Relaxed point defects in K3SnPo3 (P21/c)

Each is one defect in a periodic cell, named by the atoms that it adds and removes. Nearby atoms may have rearranged, and its site needn't be the most stable one. Unless it was free, the lattice is the bulk crystal's, which may come from another functional.

One interstitial H atom (HK24Po24Sn8, charge +1), loosely relaxed in r2SCAN+rVV10:
57
Lattice="-5.345 0 -8.7552 0 -13.7969 0 -14.0013 0 8.8302" pbc="T T T"
K -5.343 -4.838 -8.73
K -8.768 -6.145 -6.08
Sn -3.592 -7.011 -5.478
Po -4.73 -9.617 -5.381
Po -10.632 -13.53 -5.173
Po -5.52 -4.929 -5.173
K -7.468 -11.704 -4.505
K -7.547 -2.096 -4.31
Po -9.484 -8.874 -3.507
Po -4.414 -0.25 -3.543
Po -10.292 -4.188 -3.308
Sn -11.424 -6.789 -3.237
K -2.656 -10.77 -2.794
K -6.283 -7.558 -2.717
K -12.836 -10.691 -2.375
K -4.305 -3.868 -1.949
K -14.107 -3.794 -1.834
K -11.019 -0.876 -1.679
K -1.283 -0.821 -1.716
Sn -15.446 -13.648 -1.015
Po -6.864 -11.098 -1
Po -16.542 -11.033 -1.006
Sn -5.704 -0.063 -1.031
H -8.549 -11.676 -0.894
Po -3.132 -7.302 -0.878
Po -12.831 -7.146 -0.783
Po -7.766 -1.958 -0.747
Po -17.391 -1.893 -0.654
K -19.243 -8.912 0.025
K -9.715 -8.838 0.07
K -9.747 -4.852 0.094
Po -2.135 -11.754 0.651
Po -11.583 -11.879 0.773
Po -6.551 -6.657 0.862
Po -16.218 -6.614 0.891
Po -2.789 -2.742 1.041
Po -12.482 -2.721 1.122
Sn -13.572 -0.101 1.133
Sn -3.874 -0.135 1.159
K -18.136 -12.911 1.715
K -8.456 -13.151 1.836
K -14.879 -9.961 1.91
K -5.405 -10.02 2.117
K -6.55 -3.174 2.48
K -16.215 -3.089 2.519
K -13.121 -6.037 2.743
Sn -7.915 -7.052 3.333
Po -8.989 -9.689 3.372
Po -14.971 -13.455 3.583
Po -9.828 -4.966 3.654
K -11.786 -11.741 4.366
K -11.904 -2.083 4.524
Po -13.732 -8.767 5.135
Po -8.744 -0.326 5.282
Sn -15.746 -6.782 5.521
Po -14.687 -4.147 5.502
K -10.524 -7.693 6.106

One interstitial H atom (HK24Po24Sn8, charge -1), loosely relaxed in r2SCAN+rVV10:
57
Lattice="-5.345 0 -8.7552 0 -13.7969 0 -14.0013 0 8.8302" pbc="T T T"
K -5.405 -4.922 -8.709
H -5.361 -7.105 -7.271
K -8.593 -6.087 -6.083
Sn -4.064 -7.047 -6.04
Po -4.516 -9.792 -5.368
Po -10.625 -13.461 -5.173
Po -5.458 -4.781 -4.945
K -7.405 -11.696 -4.432
K -7.568 -2.017 -4.24
Po -9.406 -8.801 -3.614
Po -4.394 -0.275 -3.502
Sn -11.38 -6.763 -3.279
Po -10.293 -4.143 -3.289
K -6.088 -7.713 -2.717
K -12.8 -10.687 -2.419
K -3.009 -10.671 -2.398
K -14.103 -3.825 -1.771
K -4.312 -3.847 -1.761
K -1.282 -0.908 -1.72
K -10.969 -0.818 -1.656
Sn -15.436 -13.691 -1.007
Sn -5.776 -13.662 -1.048
Po -16.497 -11.06 -0.973
Po -6.868 -11.046 -1.012
Po -3.077 -7.229 -0.861
Po -12.713 -7.197 -0.792
Po -7.723 -1.911 -0.668
Po -17.362 -1.959 -0.626
K -9.568 -8.957 -0.027
K -9.686 -4.858 0.101
Po -1.957 -11.932 0.772
Po -11.648 -11.84 0.787
Po -6.482 -6.613 0.885
Po -15.973 -6.509 0.903
Po -12.421 -2.726 1.134
Po -2.749 -2.709 1.149
Sn -13.568 -0.125 1.15
Sn -3.932 -0.141 1.113
K -18.047 -13.021 1.77
K -8.413 -12.96 1.769
K -5.205 -9.972 1.909
K -14.975 -9.942 2.026
K -6.527 -3.111 2.51
K -16.204 -3.139 2.619
K -13.023 -6.087 2.877
Sn -7.903 -6.995 3.321
Po -9.032 -9.603 3.388
Po -14.946 -13.481 3.605
Po -9.787 -4.889 3.697
K -11.858 -11.623 4.391
K -11.979 -2.065 4.55
Po -13.846 -8.782 5.196
Sn -16.034 -6.804 5.247
Po -8.75 -0.328 5.275
Po -14.665 -4.221 5.549
K -10.584 -7.673 6.179
K -14.026 -9.112 8.731

One interstitial H atom (HK24Po24Sn8, atomic moments summing to 0.5 μB), loosely relaxed in r2SCAN+rVV10:
57
Lattice="-5.345 0 -8.7552 0 -13.7969 0 -14.0013 0 8.8302" pbc="T T T"
H -5.585 -7.117 -7.49
Sn -4.256 -7.082 -6.271
K -8.606 -6.037 -6.007
Po -4.48 -9.727 -5.337
Po -10.632 -13.471 -5.154
Po -5.302 -4.845 -4.907
K -7.432 -11.697 -4.408
K -7.562 -2.029 -4.249
Po -9.41 -8.785 -3.59
Po -4.385 -0.291 -3.503
Po -10.281 -4.143 -3.257
Sn -11.386 -6.754 -3.247
K -6.116 -7.72 -2.677
K -12.781 -10.685 -2.435
K -3.089 -10.695 -2.351
K -14.073 -3.801 -1.824
K -4.389 -3.821 -1.682
K -1.27 -0.832 -1.702
K -10.958 -0.819 -1.639
Sn -15.432 -13.686 -1.032
Sn -5.764 -13.677 -1.044
Po -16.517 -11.061 -0.992
Po -6.82 -11.044 -1.003
Po -12.734 -7.21 -0.769
Po -3.105 -7.216 -0.807
Po -17.357 -1.962 -0.672
Po -7.7 -1.934 -0.679
K -9.572 -8.979 -0.023
K -0.06 -4.799 0.034
K -9.684 -4.864 0.115
Po -1.979 -11.92 0.803
Po -11.659 -11.846 0.787
Po -6.47 -6.596 0.905
Po -15.995 -6.543 0.927
Po -12.467 -2.738 1.115
Po -2.731 -2.71 1.15
Sn -13.583 -0.124 1.145
Sn -3.938 -0.145 1.138
K -18.07 -13.049 1.75
K -8.402 -12.959 1.752
K -14.955 -9.973 1.981
K -5.236 -9.983 1.971
K -6.544 -3.103 2.547
K -16.159 -3.133 2.558
K -13.002 -6.1 2.846
Sn -7.89 -6.997 3.341
Po -9.03 -9.598 3.382
Po -14.956 -13.478 3.6
Po -9.792 -4.905 3.696
K -11.806 -11.683 4.368
K -11.889 -2.031 4.496
Po -13.84 -8.824 5.186
Po -8.72 -0.305 5.264
Sn -15.837 -6.753 5.486
Po -14.601 -4.163 5.533
K -10.573 -7.679 6.156
K -14.061 -9.214 8.676
